Relaxed crystal structures

RbSrVO4 (Cmcm), relaxed in r2SCAN:
{"group": "Cmcm", "cell": {"a": 5.981, "b": 10.095, "c": 7.966}, "sites": [["Rb", "4c", 0, 0.3163, 0.25], ["Sr", "4a", 0, 0, 0], ["V", "4c", 0, 0.6606, 0.25], ["O", "8f", 0, 0.2381, 0.5811], ["O", "8g", 0.2375, 0.5603, 0.25]]}

CsSrAsO4 (Cmcm), relaxed in r2SCAN:
{"group": "Cmcm", "cell": {"a": 6.032, "b": 10.381, "c": 8.098}, "sites": [["Cs", "4c", 0, 0.3264, 0.25], ["Sr", "4a", 0, 0, 0], ["As", "4c", 0, 0.6736, 0.25], ["O", "8f", 0, 0.2272, 0.5854], ["O", "8g", 0.2308, 0.5765, 0.25]]}

Rb2SrHfO4 (Pc), relaxed in r2SCAN:
{"group": "Pn", "cell": {"a": 8.593, "b": 6.736, "c": 6.269, "beta": 90.16}, "sites": [["Rb", "2a", 0.126, 0.1754, 0.5], ["Rb", "2a", 0.8843, 0.311, 0.003], ["Sr", "2a", 0.876, 0.6885, 0.5132], ["Hf", "2a", 0.1301, 0.8118, 0.0203], ["O", "2a", 0.1006, 0.7941, 0.3279], ["O", "2a", 0.1626, 0.092, 0.9485], ["O", "2a", 0.9403, 0.7117, 0.883], ["O", "2a", 0.3148, 0.6535, 0.9491]]}

Cs2SrHfO4 (Pc), relaxed in r2SCAN:
{"group": "Pn", "cell": {"a": 8.865, "b": 6.78, "c": 6.513, "beta": 90.15}, "sites": [["Cs", "2a", 0.126, 0.1803, 0.5], ["Cs", "2a", 0.8825, 0.3086, 0.0025], ["Sr", "2a", 0.877, 0.6953, 0.5124], ["Hf", "2a", 0.1299, 0.8053, 0.0163], ["O", "2a", 0.0886, 0.784, 0.31], ["O", "2a", 0.1733, 0.0821, 0.9547], ["O", "2a", 0.9504, 0.7218, 0.8629], ["O", "2a", 0.3061, 0.6405, 0.9552]]}

Cs2SrHfO4 (C2221), relaxed in r2SCAN:
{"group": "C222_1", "cell": {"a": 9.302, "b": 9.478, "c": 8.974}, "sites": [["Cs", "4a", 0.7878, 0, 0], ["Cs", "4b", 0, 0.2858, 0.25], ["Sr", "4b", 0, 0.7037, 0.25], ["Hf", "4a", 0.2, 0, 0], ["O", "8c", 0.3152, 0.9563, 0.8228], ["O", "8c", 0.0727, 0.1591, 0.958]]}

Cs2SrGeO4 (Pmn21), relaxed in r2SCAN:
{"group": "Pmn2_1", "cell": {"a": 6.465, "b": 6.517, "c": 8.484}, "sites": [["Cs", "2a", 0, 0.1242, 0], ["Cs", "2a", 0, 0.6525, 0.247], ["Sr", "2a", 0, 0.674, 0.7393], ["Ge", "2a", 0, 0.1882, 0.5108], ["O", "2a", 0, 0.3109, 0.6965], ["O", "2a", 0, 0.9183, 0.5308], ["O", "4b", 0.2231, 0.2674, 0.4071]]}

Rb2SrGeO4 (Pc), relaxed in r2SCAN:
{"group": "Pn", "cell": {"a": 8.481, "b": 6.386, "c": 6.109, "beta": 90.28}, "sites": [["Rb", "2a", 0.126, 0.1786, 0.5], ["Rb", "2a", 0.8825, 0.2952, 0.0064], ["Sr", "2a", 0.876, 0.6958, 0.5154], ["Ge", "2a", 0.1291, 0.8059, 0.0227], ["O", "2a", 0.0982, 0.7839, 0.3078], ["O", "2a", 0.1632, 0.0717, 0.9557], ["O", "2a", 0.956, 0.7187, 0.8875], ["O", "2a", 0.298, 0.6571, 0.9545]]}

CsSrAsO4 (P21/m), relaxed in r2SCAN:
{"group": "P2_1/m", "cell": {"a": 6.079, "b": 6.015, "c": 7.971, "beta": 107}, "sites": [["Cs", "2e", 0.2981, 0.25, 0.5677], ["Sr", "2e", 0.2228, 0.25, 0.0462], ["As", "2e", 0.7661, 0.25, 0.1633], ["O", "2e", 0.5908, 0.25, 0.9539], ["O", "2e", 0.5991, 0.25, 0.2998], ["O", "4f", 0.9456, 0.0271, 0.1912]]}

Cs2Sr2W3O12 (C2), relaxed in r2SCAN:
{"group": "C2", "cell": {"a": 11.726, "b": 5.833, "c": 12.073, "beta": 113.38}, "sites": [["Cs", "4c", 0.0924, 0, 0.3855], ["Sr", "4c", 0.3531, -0.0372, 0.1109], ["W", "2a", 0, -0.0482, 0], ["W", "4c", 0.7211, -0.0106, 0.2334], ["O", "4c", 0.9962, 0.1231, 0.1192], ["O", "4c", 0.1353, 0.7719, 0.0469], ["O", "4c", 0.7257, 0.8248, 0.1076], ["O", "4c", 0.573, 0.0769, 0.2307], ["O", "4c", 0.8289, 0.2217, 0.2739], ["O", "4c", 0.7846, 0.8039, 0.358]]}

Rb2Sr2W3O12 (C2), relaxed in r2SCAN:
{"group": "C2", "cell": {"a": 11.741, "b": 5.783, "c": 11.556, "beta": 114.16}, "sites": [["Rb", "4c", 0.0906, 0, 0.3871], ["Sr", "4c", 0.354, -0.0396, 0.1181], ["W", "2a", 0, -0.0479, 0], ["W", "4c", 0.7196, -0.0159, 0.2425], ["O", "4c", 0.9998, 0.1247, 0.1262], ["O", "4c", 0.1361, 0.7716, 0.0481], ["O", "4c", 0.7232, 0.8199, 0.1101], ["O", "4c", 0.5733, 0.0877, 0.2382], ["O", "4c", 0.8347, 0.2071, 0.2893], ["O", "4c", 0.7771, 0.7909, 0.3712]]}

Rb2Sr2W3O12 (C2), relaxed in r2SCAN:
{"group": "C2", "cell": {"a": 11.213, "b": 10.314, "c": 7.571, "beta": 94.98}, "sites": [["Rb", "2b", 0, 0.48, 0.5], ["Rb", "2a", 0, 0.7686, 0], ["Sr", "4c", 0.1982, 0.132, 0.7899], ["W", "2a", 0, 0.4228, 0], ["W", "4c", 0.157, 0.9985, 0.2861], ["O", "4c", 0.078, 0.3265, 0.8538], ["O", "4c", 0.2184, 1.082, 0.1102], ["O", "4c", 0.0005, 1.0238, 0.7318], ["O", "4c", 0.0956, 0.526, 0.1391], ["O", "4c", 0.1788, 0.8286, 0.2612], ["O", "4c", 0.7686, 1.0525, 0.5093]]}

Rb2Sr2W3O12 (R-3m), relaxed in r2SCAN:
{"group": "R-3m", "cell": {"a": 5.622, "c": 29.639}, "sites": [["Rb", "6c", 0, 0, 0.1415], ["Sr", "6c", 0, 0, 0.2886], ["W", "3a", 0, 0, 0], ["W", "6c", 0, 0, 0.4169], ["O", "18h", 0.1625, 0.8375, 0.4437], ["O", "18h", 0.1661, 0.8339, 0.0353]]}

Rb2Sr2W3O12 (R-3), relaxed in r2SCAN:
{"group": "R-3", "cell": {"a": 5.658, "c": 26.931}, "sites": [["Sr", "6c", 0, 0, 0.1341], ["Rb", "6c", 0, 0, 0.2907], ["W", "3a", 0, 0, 0], ["W", "6c", 0, 0, 0.4238], ["O", "18f", 0.1657, 0.3204, 0.042], ["O", "18f", 0.5114, 0.5268, 0.1233]]}
